Relaxed surfaces of GaLuCs2O4 (P1)

Miller indices refer to the conventional cell with roughly a = 6.2 Å, b = 6.1 Å, c = 21.3 Å, alpha = 98.3°, beta = 90.0°, gamma = 120.1°. A slab's termination, or an adsorbate's site, needn't be the most stable one. Unless it was free, the lattice is the bulk crystal's, which may come from another functional.

A (001) slab (16 Cs, 8 Ga, 8 Lu and 32 O atoms), relaxed in r2SCAN with the first 36 atoms held:
64
Lattice="6.1555 0 0 -0.0837 10.6232 0 0 0 37.2376" pbc="T T F"
O 6.127 0.483 12.49
O 3.007 5.794 12.49
Cs 2.991 1.758 13.687
Cs 6.027 7.07 13.687
Ga 6.047 0.058 14.265
Ga 2.928 5.369 14.265
O 1.52 4.26 14.683
O 4.556 9.572 14.683
O 4.472 4.549 14.833
O 1.352 9.86 14.833
O 5.824 1.619 15.221
O 2.704 6.931 15.221
Lu 6.039 3.584 15.732
Lu 2.92 8.895 15.732
Cs 3.015 5.211 17.563
Cs 6.051 10.523 17.563
O 6.1 3.851 17.82
O 2.98 9.162 17.82
Cs 3.096 1.722 19.269
Cs -0.023 7.034 19.269
Ga 0.013 3.577 19.623
Ga 3.049 8.889 19.623
O 6.024 1.824 20.172
O 2.904 7.135 20.172
O 1.609 4.177 20.338
O 4.645 9.489 20.338
O 4.843 4.524 20.506
O 1.723 9.836 20.506
Lu 0.041 0.027 21.163
Lu 3.077 5.339 21.163
Cs 0.15 3.489 22.911
Cs 3.186 8.801 22.911
O 5.984 0.173 23.242
O 2.865 5.484 23.242
Cs 3.234 1.754 24.104
Cs 0.114 7.066 24.104
Cs 0.313 3.7 8.147
O 1.772 6.515 9.465
O 5.067 1.495 9.628
Ga 3.32 1.741 9.849
O 5.136 5.668 9.905
Ga 0.134 7.027 9.877
O 2.172 0.427 10.12
O 2.662 3.384 10.106
Lu 0.171 0.045 10.531
Lu 3.158 5.377 10.495
O 5.832 8.615 10.481
Cs 3.056 8.854 12.042
Cs -0.023 3.536 12.162
Ga 0.075 0.027 25.082
Ga 3.113 5.265 25.079
O 4.877 4.759 25.277
O 1.738 10.192 25.471
O 5.025 9.298 25.632
O 5.697 1.622 25.83
O 1.996 3.977 25.807
O 2.719 6.911 25.806
Lu -0.001 3.576 26.431
Lu 3.127 8.874 26.363
Cs 3.373 1.706 28.04
O 5.494 3.712 28.33
O 3.206 9.148 28.354
Cs 3.437 5.712 28.521
Cs 0.075 9.535 28.469

A (001) slab (8 Cs, 4 Ga, 4 Lu and 16 O atoms), relaxed in r2SCAN with the first 16 atoms held:
32
Lattice="6.118 0 0 3.0635 5.3442 0 0 0 35.8589" pbc="T T F"
Cs 6.21 3.556 13.298
O 8.777 5.08 13.745
Cs 3.107 1.724 14.942
Ga 3.067 5.221 15.52
O 4.729 4.55 15.938
O 6.068 1.625 16.089
O 7.94 4.253 16.477
Lu 6.128 3.465 16.988
Cs 0.098 0.031 18.819
O 5.866 3.385 19.076
Cs 3.086 1.834 20.525
Ga 6.069 3.58 20.878
O 7.663 4.325 21.428
O 4.757 4.668 21.593
O 5.905 1.96 21.762
Lu 6.074 0.022 22.418
Cs 0.149 0.065 8.191
O 2.407 1.347 8.965
Cs 6.369 3.663 9.656
Ga 3.192 1.807 10.565
O 4.927 1.121 10.715
O 3.424 3.662 10.723
Lu 0.233 0.083 11.807
O 2.054 1.118 11.895
Cs 6.104 3.657 24.152
O 9.08 5.208 24.521
Cs 3.031 1.796 26.01
Ga 9.14 5.327 26.343
O 6.08 1.741 26.91
O 4.537 4.499 26.988
O 7.677 4.471 27.067
Lu 6.081 3.535 27.785

A (010) slab (16 Cs, 8 Ga, 8 Lu and 32 O atoms), relaxed in r2SCAN with the first 28 atoms held:
64
Lattice="6.1599 0 0 0.0793 21.1492 0 0 0 27.917" pbc="T T F"
O 1.594 5.286 11.597
O 4.769 15.215 11.743
Ga 6.135 20.077 11.771
O 4.521 4.899 11.886
Lu 3.105 11.221 11.927
O 2.65 13.198 12.235
Cs 0.076 2.18 12.322
O 1.349 10.155 12.27
O 1.855 16.092 12.433
Ga 3.239 14.904 12.731
Lu 6.157 5.75 12.8
O 4.584 10.483 13.186
O 5.924 7.782 13.252
Cs 3.121 19.214 13.425
Ga 0.04 9.619 13.467
O 0.218 20.196 13.591
Cs 0.176 13.507 14.222
Cs 3.126 3.582 14.277
O 0.256 4.63 14.492
O 3.715 14.845 14.52
Cs 3.168 8.373 14.944
Cs 0.093 17.298 14.909
O 0.594 9.958 15.205
Lu 6.133 20.941 15.494
O 5.854 1.882 15.655
Cs 3.177 11.987 15.693
Ga 6.124 3.647 16.031
O 4.507 19.912 16.196
Cs 0.096 20.473 8.196
O 3.448 20.787 8.509
Cs 3.23 14.464 9.113
O 0.757 15.516 9.399
Cs 6.118 9.487 9.69
Cs 3.123 18.253 9.673
O 3.742 10.708 10.061
Lu 3.059 0.599 10.233
O 2.851 2.725 10.444
Cs 0.082 12.969 10.543
O 1.454 20.827 10.993
Ga 3.011 4.302 11.129
Lu 0.234 16.391 11.143
O 5.84 18.406 11.103
Cs 3.153 7.857 11.265
O 4.64 21.122 11.5
O 2.721 17.505 16.297
Lu 3.422 15.563 16.429
Ga 2.934 19.22 16.599
O 4.553 4.356 16.699
O 1.578 20.335 16.684
Cs 6.153 6.857 16.928
Lu 6.196 10.43 17.144
O 1.338 3.998 17.197
O 5.843 12.468 17.159
O 2.013 14.295 17.243
O 5.319 15.455 17.271
O 4.377 9.489 17.435
Ga 0.276 14.113 17.468
Cs 3.26 1.425 17.81
Lu 3.059 4.826 18.046
O 2.989 6.957 18.156
Ga 2.985 8.714 18.233
O 1.498 9.635 18.353
O 3.432 3.689 19.632
Cs 0.062 3.545 20.073

A (11-1) slab (32 Cs, 16 Ga, 16 Lu and 64 O atoms), relaxed in r2SCAN with the first 56 atoms held:
128
Lattice="10.6883 0 0 -3.5349 20.8577 0 0 0 29.1795" pbc="T T F"
O 1.822 10.095 12.292
O 6.894 18.024 12.384
O 3.39 2.497 12.518
O 3.219 13.091 12.462
O 1.964 5.183 12.55
Ga 3.585 4.3 12.716
Lu 0.027 5.84 12.719
Cs 3.748 7.589 12.715
O -0.229 7.919 12.693
Cs 7.286 8.781 12.684
Ga 0.056 9.766 12.744
Lu 3.602 11.091 12.714
O -1.905 20.368 12.73
Lu 3.47 0.41 12.786
Cs 7.183 3.947 12.795
Cs 7.225 12.47 12.8
O 5.464 14.999 12.797
Cs 3.539 19.222 12.832
Ga 7.036 19.8 12.787
Cs 0.037 2.241 12.872
Cs 0.124 13.725 12.888
Ga 3.627 14.857 12.929
Lu 7.226 16.075 12.945
Cs 0.026 17.578 12.879
O 4.331 4.854 14.308
O 6.365 20.222 14.448
O -0.669 5.02 14.459
O -0.287 10.393 14.456
O 4.208 10.577 14.634
O 0.725 20.762 14.599
O 3.159 15.1 14.704
O -2.672 15.984 14.872
O 7.169 10.104 15.351
O 1.552 18.033 15.443
O -2.123 13.1 15.521
O 8.737 2.506 15.577
O 7.311 5.192 15.609
Cs 1.945 8.79 15.743
Lu 8.817 0.419 15.845
Ga 8.932 4.309 15.775
Lu 5.374 5.849 15.778
Cs 9.095 7.598 15.774
O 5.117 7.928 15.752
Ga 5.403 9.775 15.803
Lu -1.74 11.1 15.773
Ga 1.694 19.809 15.846
O 3.442 20.377 15.789
Cs 5.383 2.25 15.931
Cs 1.841 3.955 15.854
Cs 1.883 12.479 15.859
Cs 5.471 13.734 15.947
O 0.123 15.008 15.856
Cs 5.373 17.587 15.938
Cs -1.803 19.231 15.891
Ga -1.714 14.866 15.988
Lu 1.884 16.084 16.004
Cs 4.459 18.11 7.515
Cs 6.219 2.641 7.656
Cs 8.523 7.857 7.724
Cs 1.083 13.167 7.828
O 4.31 4.557 8.372
O -0.412 10.025 8.485
O 6.232 19.996 8.478
O 3.11 15.092 8.658
O 7.394 5.174 9.224
O 9.118 2.567 9.289
O 7.181 9.893 9.28
O -1.85 13.056 9.332
O 2.113 18.233 9.299
O 6.771 0.207 9.407
Lu 5.339 5.701 9.608
O 0.041 15.455 9.618
Lu 8.878 0.449 9.677
Cs 2.165 3.481 9.678
O 4.895 7.837 9.67
Cs 1.603 8.619 9.7
Lu -1.705 10.957 9.672
Ga 8.77 4.212 9.808
Cs -2.309 18.903 9.776
Ga 5.616 9.422 9.94
Cs 5.13 13.763 9.89
Lu 2.004 16.2 9.891
Ga 2.041 19.878 9.931
Ga -1.418 14.592 10.07
O 9.712 4.885 11.158
O 5.017 10.438 11.286
O 0.953 20.188 11.299
O 4.757 5.043 11.476
O -2.22 15.106 11.569
O 6.01 20.789 11.585
O -1.202 10.616 11.671
O 2.586 15.979 11.894
O 9.837 4.839 17.294
O 4.961 10.537 17.402
O 0.894 20.33 17.416
O 4.592 4.976 17.51
O -1.087 10.377 17.666
O -2.401 15.178 17.653
O 9.515 0.123 17.802
O 2.825 16.028 17.9
O 6.981 18.258 18.526
Ga 0.126 9.433 18.552
O 1.809 10.006 18.606
Ga 3.527 4.198 18.691
Ga 7.185 20.011 18.676
O 3.341 13.178 18.811
Ga 3.842 14.88 18.788
Lu 3.637 11.081 18.867
Cs 8.081 2.906 18.976
Lu 0.001 5.596 19.017
Cs 6.911 9.17 19.023
Lu 3.548 0.32 19.085
O 3.699 2.486 19.061
O -0.185 7.769 19.061
Lu 7.31 16.233 19.124
Cs 3.062 19.041 19.119
O 2.087 5.123 19.185
Cs -0.105 14.542 19.28
O -2.074 20.742 19.411
O 5.402 15.284 19.495
O 9.895 4.41 20.382
Cs 2.904 7.885 20.51
O 4.643 10.421 20.454
O 0.929 20.193 20.521
O -2.087 16.022 20.614
Cs 1.161 2.612 21.047
Cs 5.9 12.961 21.215
Cs -1.093 18.509 21.582

A (1-21) slab (32 Cs, 16 Ga, 16 Lu and 64 O atoms), relaxed in r2SCAN with the first 56 atoms held:
128
Lattice="10.6235 0 0 3.6078 20.8576 0 0 0 29.2298" pbc="T T F"
Cs 10.721 12.092 13.064
Cs 7.144 13.285 13.057
Cs 3.469 7.149 13.204
Cs 10.643 8.404 13.18
Lu 7.21 9.783 13.186
Ga 3.638 11.107 13.185
Lu 3.683 15.033 13.193
Ga 7.234 16.573 13.194
Cs 10.69 16.927 13.203
Ga 10.731 1.074 13.345
Cs 7.119 1.652 13.31
O 0.531 2.849 13.262
Cs 3.516 3.296 13.288
Lu 10.508 4.799 13.256
Ga 7.002 6.017 13.277
O 7.507 18.376 13.261
Cs 3.556 18.633 13.258
Lu 7.241 20.464 13.325
O 7.615 7.782 13.393
O 3.83 12.954 13.404
O 5.481 16.024 13.352
O 8.446 4.895 13.543
O 1.67 0.117 13.556
O 5.247 10.302 13.629
O 2.33 10.486 14.345
O 8.474 10.777 14.51
O 8.191 15.69 14.512
O 5.704 5.779 14.576
O 11.526 5.874 14.702
O 13.156 15.858 14.671
O 9.633 0.656 14.761
O 4.61 0.505 14.885
Cs 5.433 12.091 16.142
Cs 12.48 13.284 16.134
O 5.867 2.848 16.34
Lu 5.221 4.798 16.334
Cs 8.805 7.148 16.282
Cs 5.355 8.403 16.257
Lu 1.922 9.782 16.264
Ga 8.974 11.106 16.263
Lu 9.019 15.032 16.271
Ga 12.57 16.572 16.272
Cs 5.402 16.926 16.281
O 12.843 18.375 16.339
Cs 8.892 18.632 16.336
Ga 5.443 1.073 16.422
Cs 1.832 1.651 16.387
Cs 8.852 3.295 16.366
Ga 1.714 6.016 16.355
O 10.817 16.023 16.43
Lu 12.577 20.463 16.402
O 2.328 7.781 16.47
O 9.166 12.953 16.482
O 7.006 0.116 16.633
O 3.158 4.894 16.621
O 10.583 10.301 16.707
Cs 4.046 7.835 7.577
Cs 7.852 2.576 7.923
Cs 11.623 12.99 8.218
Cs 9.884 18.385 8.224
O 2.792 10.797 8.475
O 5.828 6.026 8.627
O 7.965 16.438 8.645
O 9.748 0.809 8.771
O 5.544 2.788 9.79
O 1.942 7.786 9.771
O 8.641 13.077 9.793
O 10.928 15.828 9.799
Cs 4.998 11.93 9.859
Lu 8.869 15.236 9.926
O 6.832 0.056 10.004
Lu 1.875 9.9 9.992
Lu 5.135 4.866 10.092
Cs 8.046 7.18 10.066
Cs 5.806 17.387 10.074
O 12.706 18.358 10.076
Cs 1.313 1.993 10.156
O 10.56 10.755 10.213
Lu 12.535 20.527 10.166
Ga 8.918 11.412 10.303
Ga 12.422 16.634 10.33
Ga 5.494 1.14 10.421
O 3.029 4.989 10.499
Ga 1.725 6.178 10.471
O 7.714 10.518 11.258
O 2.902 15.714 11.371
O 10.911 5.873 11.471
O 3.011 10.616 11.546
O 4.269 0.69 11.622
O 6.104 5.685 11.716
O 7.984 15.815 11.684
O 9.807 0.414 11.885
O 7.604 10.378 17.281
O 3.011 15.697 17.515
O 11.009 5.566 17.557
O 3.14 10.81 17.635
O 4.293 0.49 17.748
O 7.898 15.903 17.8
O 6.113 5.927 17.862
O 9.862 0.564 18.041
Ga 3.878 11.517 19.101
Ga 7.312 6.19 19.151
Ga 7.082 16.692 19.171
Ga 0.379 1.061 19.3
Cs 3.125 6.945 19.348
Lu 7.241 9.925 19.293
Cs 10.584 12.127 19.257
Cs 11.138 17.572 19.343
Lu 10.572 4.811 19.446
Lu 3.627 15.23 19.439
Cs 6.813 1.92 19.516
Lu 7.307 20.509 19.548
O 8.435 4.904 19.564
O 7.555 18.341 19.574
O 11.097 2.767 19.737
O 7.48 7.856 19.712
O 5.327 10.734 19.721
O 3.351 13.101 19.655
O 5.659 15.845 19.811
O 5.227 20.833 19.942
O 8.448 10.958 20.492
O 13.235 16.453 20.616
O 11.527 6.009 20.725
O 4.636 0.791 20.869
Cs 6.584 12.991 21.231
Cs 4.553 18.257 21.442
Cs 9.787 8.017 21.591
Cs 2.731 2.618 21.681
